Relaxed surfaces of ZrTe2 (P-3m1)

Miller indices refer to the conventional cell with roughly a = 4.0 Å, c = 7.0 Å. A slab's termination, or an adsorbate's site, needn't be the most stable one. Unless it was free, the lattice is the bulk crystal's, which may come from another functional.

A (0001) slab (4 Te and 2 Zr atoms), relaxed in RPBE:
6
Lattice="4.0043 0 0 -2.0022 3.4679 0 0 0 25.3886" pbc="T T F"
Te 2.002 1.156 6.244
Zr 0 0 8.05
Te 0 2.312 9.855
Te 2.002 1.156 15.533
Zr 0 0 17.339
Te 0 2.312 19.144
